Relaxed point defects in SnCNSF (Pnma)

Each is one defect in a periodic cell, named by the atoms that it adds and removes. Nearby atoms may have rearranged, and its site needn't be the most stable one. Unless it was free, the lattice is the bulk crystal's, which may come from another functional.

One interstitial Zn atom (C16F16N16S16Sn16Zn, charge +2), loosely relaxed in r2SCAN+rVV10:
81
Lattice="7.599 -8.5847 0 7.599 8.5847 0 0 0 11.9052" pbc="T T T"
F 8.373 3.231 0.141
F 8.374 7.513 0.147
F 8.159 -5.386 0.416
F 8.157 -1.049 0.411
N 5.179 -5.292 0.465
N 5.178 -1.106 0.462
N 13.151 -1.731 0.933
N 5.551 3.896 0.921
Sn 8.983 5.365 0.977
Sn 1.043 1.047 1.144
Sn 8.633 1.1 1.138
Sn 8.565 -3.218 1.223
C 4.281 -1.208 1.214
C 11.878 3.371 1.217
C 12.112 -1.394 1.448
C 4.516 3.551 1.438
Zn 6.612 5.372 2.108
S 10.802 -1 2.238
S 3.213 3.145 2.233
S 3.084 -1.319 2.304
S 10.677 3.453 2.303
S 6.941 3.309 3.523
S 6.946 7.431 3.527
S 6.91 -5.424 3.566
S 6.909 -1.015 3.565
C 8.116 3.395 4.648
C 8.038 -5.417 4.72
C 8.039 -1.033 4.718
C 8.12 7.33 4.653
Sn 4.875 -3.225 4.754
Sn 12.115 -3.226 4.842
Sn 4.697 1.017 4.788
Sn 12.299 1.114 4.791
N 1.389 -1.238 5.443
N 8.984 3.368 5.438
N 8.894 -5.415 5.532
N 8.897 -1.043 5.528
F 4.244 3.229 5.648
F 4.392 -1.067 5.679
F 11.849 -1.095 5.652
F 11.99 3.201 5.675
F 3.236 -3.224 6.329
F 3.094 1.016 6.315
F 10.69 1.12 6.308
N 6.257 -3.219 6.433
F 10.662 -3.225 6.4
N 13.719 0.994 6.441
N 6.128 1.147 6.426
N 6.062 5.356 6.358
C 6.984 -7.637 7.243
Sn 10.256 -5.444 7.25
C 7.117 -3.224 7.241
Sn 2.76 -1.134 7.213
Sn 10.258 -1.001 7.246
C 6.988 1.188 7.233
Sn 10.356 3.272 7.211
C 6.936 5.353 7.15
S 8.079 5.35 8.284
S 8.121 -7.69 8.388
S 8.231 -3.228 8.405
S 8.12 1.234 8.382
S 4.676 -3.218 9.33
S 12.015 -3.212 9.539
S 4.454 0.989 9.498
S 12.051 1.171 9.504
C 3.547 -3.22 10.459
C 3.235 1.083 10.544
C 10.833 1.067 10.549
C 10.839 -3.22 10.643
Sn 6.63 -5.392 10.694
Sn 6.627 -1.02 10.689
Sn 14.161 -1.123 10.765
Sn 6.565 3.304 10.751
F 7.356 5.374 11.19
N 9.9 0.964 11.269
N 2.302 1.177 11.264
N 10.274 5.362 11.256
N 9.943 -3.227 11.412
F 7.007 -3.219 11.58
F 6.894 -7.564 11.741
F 6.9 1.128 11.715

One interstitial Zn atom (C16F16N16S16Sn16Zn), loosely relaxed in r2SCAN+rVV10:
81
Lattice="7.599 -8.5847 0 7.599 8.5847 0 0 0 11.9052" pbc="T T T"
F 8.24 -5.354 0.296
F 8.237 -1.085 0.298
N 12.669 -0.873 0.265
N 5.069 3.031 0.259
F 8.095 3.229 0.333
F 8.097 7.497 0.336
N 5.225 -5.397 0.514
N 5.22 -1.029 0.509
C 11.867 -0.931 1.129
C 4.274 3.084 1.13
Sn 8.652 -3.222 1.196
Sn 1.028 1.051 1.169
Sn 8.626 1.069 1.159
Sn 8.523 5.358 1.169
C 4.327 -1.027 1.282
C 11.928 3.174 1.285
Zn 5.887 5.373 2.172
S 10.805 -1.023 2.342
S 3.216 3.168 2.347
S 3.153 -1.032 2.384
S 10.752 3.164 2.383
S 6.96 -5.359 3.585
S 6.959 -1.067 3.583
S 6.995 3.011 3.648
S 6.999 7.734 3.647
C 8.123 -5.386 4.702
C 8.121 -1.055 4.7
C 8.17 3.115 4.739
C 8.174 7.619 4.74
Sn 4.82 -3.218 4.769
Sn 4.815 1.048 4.788
Sn 12.413 1.099 4.785
Sn 12.313 -3.22 4.897
N 9.009 -5.406 5.482
N 1.464 -1.086 5.508
N 9.006 -1.05 5.482
N 9.061 3.228 5.506
F 4.436 -1.08 5.674
F 11.979 -1.082 5.699
F 4.385 3.228 5.705
F 12.034 3.224 5.673
F 3.232 -3.219 6.332
F 10.805 1.085 6.345
N 6.23 -3.211 6.441
F 10.738 -3.217 6.401
F 3.21 1.064 6.353
N 6.205 1.071 6.488
N 13.8 1.09 6.488
N 6.197 5.381 6.479
Sn 10.334 -5.417 7.241
C 7.095 -3.217 7.244
Sn 2.823 -1.1 7.223
Sn 10.336 -1.02 7.244
Sn 10.42 3.246 7.223
C 7.105 5.371 7.234
C 7.094 -7.499 7.26
C 7.096 1.063 7.261
S 8.278 5.361 8.332
S 8.266 -7.502 8.365
S 8.234 -3.224 8.383
S 8.266 1.053 8.369
S 12.053 -3.213 9.476
S 4.464 1.032 9.477
S 12.062 1.12 9.48
S 4.47 -3.219 9.56
C 3.211 -3.223 10.568
C 10.895 -3.223 10.595
Sn 14.186 -1.035 10.585
C 3.293 1.003 10.583
C 10.89 1.131 10.587
Sn 6.59 3.183 10.574
Sn 6.569 -5.35 10.688
Sn 6.578 -1.089 10.696
N 9.844 5.361 11.248
N 10.008 -3.232 11.375
N 2.4 0.977 11.355
N 9.997 1.14 11.359
F 6.983 5.362 11.396
F 7.032 -7.494 11.509
F 7.024 1.057 11.506
F 6.992 -3.224 11.634

One interstitial Zn atom (C16F16N16S16Sn16Zn, charge +1, atomic moments summing to 0.6 μB), loosely relaxed in r2SCAN+rVV10:
81
Lattice="7.599 -8.5847 0 7.599 8.5847 0 0 0 11.9052" pbc="T T T"
F 8.304 3.236 0.245
F 8.298 7.497 0.258
F 8.161 -5.378 0.391
F 8.157 -1.06 0.385
N 5.184 -5.331 0.461
N 5.177 -1.084 0.459
N 13.028 -1.628 0.841
N 5.432 3.783 0.831
Sn 9.082 5.355 1.104
Sn 8.555 -3.223 1.204
Sn 0.999 1.04 1.195
Sn 8.593 1.099 1.189
C 4.325 -1.067 1.273
C 11.93 3.216 1.274
C 12.023 -1.298 1.418
C 4.429 3.446 1.408
Zn 6.5 5.368 1.781
S 10.748 -0.954 2.311
S 3.16 3.097 2.304
S 3.186 -1.06 2.417
S 10.79 3.189 2.415
S 6.913 -5.404 3.565
S 6.917 -1.03 3.565
S 6.917 3.207 3.573
S 6.918 7.528 3.573
C 8.062 -5.408 4.694
Sn 4.843 -3.218 4.739
C 8.064 -1.037 4.696
C 8.106 3.269 4.666
C 8.104 7.461 4.669
Sn 12.218 -3.222 4.801
Sn 4.768 1.037 4.782
Sn 12.37 1.108 4.783
N 1.406 -1.156 5.429
N 9.01 3.293 5.424
N 8.931 -5.411 5.492
N 8.932 -1.045 5.496
F 11.902 -1.094 5.633
F 4.297 3.238 5.628
F 4.407 -1.07 5.668
F 12.009 3.217 5.669
F 3.206 -3.222 6.283
F 10.703 -3.223 6.33
F 3.145 1.039 6.314
F 10.744 1.098 6.313
N 6.253 -3.214 6.407
N 6.095 5.364 6.385
N 13.755 1.041 6.475
N 6.155 1.115 6.473
Sn 10.311 -5.423 7.214
C 7.113 -3.22 7.214
Sn 2.768 -1.112 7.192
Sn 10.312 -1.023 7.213
Sn 10.367 3.253 7.187
C 6.968 5.361 7.178
C 7.036 -7.582 7.26
C 7.035 1.143 7.259
S 8.113 5.359 8.308
S 8.191 -7.623 8.382
S 8.235 -3.225 8.369
S 8.193 1.175 8.379
S 4.672 -3.224 9.382
S 12.012 -3.214 9.531
S 4.429 1.02 9.523
S 12.033 1.143 9.522
C 3.407 -3.219 10.377
C 10.839 -3.22 10.634
C 3.222 1.063 10.587
C 10.827 1.08 10.585
Sn 6.615 -5.389 10.68
Sn 14.177 -1.121 10.748
Sn 6.607 -1.03 10.678
Sn 6.577 3.284 10.74
N 10.032 5.372 11.052
N 9.906 1.012 11.324
N 2.301 1.113 11.326
F 7.186 5.369 11.281
N 9.946 -3.225 11.408
F 6.99 -3.218 11.586
F 6.896 -7.555 11.715
F 6.905 1.117 11.695
